Relaxed structures: Co(0001) on TiO2-ended BaTiO3(001) (cubic perovskite structure)

The metal film is strained to fit the substrate, and the learned potential PET-MAD placed it. DFT then relaxed the substrate's upper half and the film's two nearest planes, with the rest of the film rigid.

The substrate's slab alone (15 Ba, 45 O and 15 Ti atoms), relaxed in r2SCAN+rVV10:
75
Lattice="3.9824 7.9648 0 -7.9648 3.9824 0 0 0 28.8324" pbc="T T F"
O -1.995 1.987 5.5
Ba -7.959 3.989 5.522
Ba -3.976 3.989 5.522
Ba 0.006 3.989 5.522
O -5.977 5.97 5.5
O -1.995 5.97 5.5
O 1.987 5.97 5.5
Ba -3.976 7.972 5.522
Ba 0.006 7.972 5.522
O -1.995 9.952 5.5
Ti -1.978 2.006 7.386
O -0.008 1.987 7.413
O -5.978 3.974 7.413
O -1.995 3.974 7.413
O 1.987 3.974 7.413
Ti -5.96 5.988 7.386
O -3.99 5.969 7.413
Ti -1.978 5.988 7.386
O -0.008 5.969 7.413
Ti 2.004 5.988 7.386
O -1.995 7.957 7.413
O 1.987 7.957 7.413
O -3.99 9.952 7.413
Ti -1.978 9.971 7.386
O -0.008 9.952 7.413
Ba 0 0 9.457
O -1.991 1.991 9.457
Ba -3.982 3.982 9.457
Ba 0 3.982 9.457
O -5.974 5.974 9.457
O -1.991 5.974 9.457
O 1.991 5.974 9.457
Ba -3.982 7.965 9.457
Ba 0 7.965 9.457
O -1.991 9.956 9.457
Ti -2.064 1.937 11.41
O -3.929 2.014 11.435
O 0.055 2.015 11.435
O -5.944 4.024 11.433
O -1.962 4.025 11.433
Ti -6.047 5.919 11.409
Ti -2.064 5.919 11.41
Ti 1.919 5.919 11.41
O -3.929 5.997 11.436
O 0.054 5.996 11.435
O -5.944 8.007 11.434
O -1.962 8.007 11.434
O 2.021 8.007 11.433
Ti -2.063 9.901 11.409
O -3.928 9.979 11.435
O -1.966 1.991 13.441
O -5.949 5.971 13.445
O -1.966 5.973 13.443
O 2.016 5.972 13.444
O -1.968 9.954 13.445
Ba -3.999 3.989 13.52
Ba -0.015 3.99 13.52
Ba -4 7.972 13.521
Ba -0.015 7.972 13.52
Ba 3.965 7.972 13.519
Ti -2.065 2.071 15.317
Ti -6.048 6.047 15.317
Ti 1.918 6.049 15.317
Ti -2.063 6.051 15.316
Ti -2.066 10.029 15.316
O 0.1 1.934 15.441
O -5.912 3.892 15.447
O -1.929 3.887 15.444
O -3.878 5.916 15.441
O 0.1 5.917 15.441
O -5.911 7.873 15.445
O -1.928 7.871 15.446
O 2.052 7.87 15.445
O -3.879 9.899 15.44
O 0.103 9.9 15.44

The substrate's slab alone (15 Ba, 45 O and 15 Ti atoms), relaxed in r2SCAN+rVV10:
75
Lattice="3.9824 7.9648 0 -7.9648 3.9824 0 0 0 28.8324" pbc="T T F"
O -1.995 1.987 5.5
Ba -7.959 3.989 5.522
Ba -3.976 3.989 5.522
Ba 0.006 3.989 5.522
O -5.977 5.97 5.5
O -1.995 5.97 5.5
O 1.987 5.97 5.5
Ba -3.976 7.972 5.522
Ba 0.006 7.972 5.522
O -1.995 9.952 5.5
Ti -1.978 2.006 7.386
O -0.008 1.987 7.413
O -5.978 3.974 7.413
O -1.995 3.974 7.413
O 1.987 3.974 7.413
Ti -5.96 5.988 7.386
O -3.99 5.969 7.413
Ti -1.978 5.988 7.386
O -0.008 5.969 7.413
Ti 2.004 5.988 7.386
O -1.995 7.957 7.413
O 1.987 7.957 7.413
O -3.99 9.952 7.413
Ti -1.978 9.971 7.386
O -0.008 9.952 7.413
Ba 0 0 9.457
O -1.991 1.991 9.457
Ba -3.982 3.982 9.457
Ba 0 3.982 9.457
O -5.974 5.974 9.457
O -1.991 5.974 9.457
O 1.991 5.974 9.457
Ba -3.982 7.965 9.457
Ba 0 7.965 9.457
O -1.991 9.956 9.457
Ti -1.984 1.983 11.404
O -0.005 1.992 11.428
O -5.975 3.987 11.428
O -1.993 3.987 11.428
O 1.989 3.987 11.428
Ti -5.966 5.966 11.404
O -3.988 5.975 11.428
Ti -1.984 5.966 11.404
O -0.005 5.975 11.428
Ti 1.998 5.966 11.404
O -1.993 7.97 11.428
O 1.989 7.97 11.428
Ti -1.984 9.948 11.404
O -3.988 9.957 11.428
O -0.005 9.957 11.428
O -2.004 2.003 13.434
O -5.986 5.985 13.434
O -2.004 5.985 13.434
O 1.979 5.985 13.434
O -2.004 9.968 13.434
Ba -3.972 3.971 13.506
Ba 0.011 3.971 13.506
Ba -3.972 7.953 13.506
Ba 0.011 7.953 13.506
Ba -3.972 11.936 13.506
Ti -1.914 1.913 15.31
Ti -5.897 5.895 15.31
Ti -1.914 5.895 15.31
Ti 2.068 5.895 15.31
Ti -1.914 9.878 15.31
O -4.082 2.05 15.436
O -0.1 2.051 15.436
O -6.034 4.081 15.436
O -2.052 4.081 15.436
O 1.931 4.081 15.436
O -4.082 6.033 15.436
O -0.1 6.033 15.436
O -2.052 8.064 15.436
O 1.931 8.064 15.436
O -4.082 10.015 15.436

The strained film alone (60 Co atoms), relaxed in r2SCAN+rVV10:
60
Lattice="3.9824 7.9648 0 -7.9648 3.9824 0 0 0 28.8324" pbc="T T F"
Co -0.223 1.379 17.727
Co -2.613 1.91 17.727
Co 1.37 3.237 17.727
Co -1.02 3.768 17.727
Co -3.409 4.299 17.727
Co -5.799 4.83 17.727
Co 0.573 5.626 17.727
Co -1.816 6.158 17.727
Co -4.206 6.688 17.727
Co 2.166 7.485 17.727
Co -0.223 8.016 17.727
Co -2.613 8.547 17.727
Co -5.002 9.078 17.727
Co -1.02 10.405 17.727
Co -3.409 10.936 17.727
Co -1.256 2.362 19.649
Co -3.645 2.893 19.649
Co -6.035 3.424 19.649
Co 0.337 4.22 19.649
Co -2.052 4.751 19.649
Co -4.442 5.282 19.649
Co -6.831 5.813 19.649
Co 1.93 6.079 19.649
Co -0.459 6.61 19.649
Co -2.849 7.141 19.649
Co -5.238 7.672 19.649
Co 3.523 7.937 19.649
Co 1.134 8.468 19.649
Co -1.256 8.999 19.649
Co -3.645 9.53 19.649
Co -0.224 1.376 21.689
Co -2.614 1.907 21.689
Co 1.369 3.235 21.689
Co -1.021 3.766 21.689
Co -3.41 4.297 21.689
Co -5.8 4.828 21.689
Co 0.572 5.624 21.689
Co -1.817 6.155 21.689
Co -4.207 6.686 21.689
Co 2.165 7.483 21.689
Co -0.224 8.014 21.689
Co -2.614 8.545 21.689
Co -5.003 9.076 21.689
Co -1.021 10.403 21.689
Co -3.41 10.934 21.689
Co -1.286 2.35 23.693
Co -3.676 2.881 23.693
Co -6.065 3.412 23.693
Co 0.307 4.208 23.693
Co -2.083 4.739 23.693
Co -4.472 5.27 23.693
Co -6.862 5.801 23.693
Co 1.9 6.067 23.693
Co -0.49 6.598 23.693
Co -2.879 7.129 23.693
Co -5.269 7.66 23.693
Co 3.493 7.925 23.693
Co 1.103 8.456 23.693
Co -1.286 8.987 23.693
Co -3.676 9.518 23.693
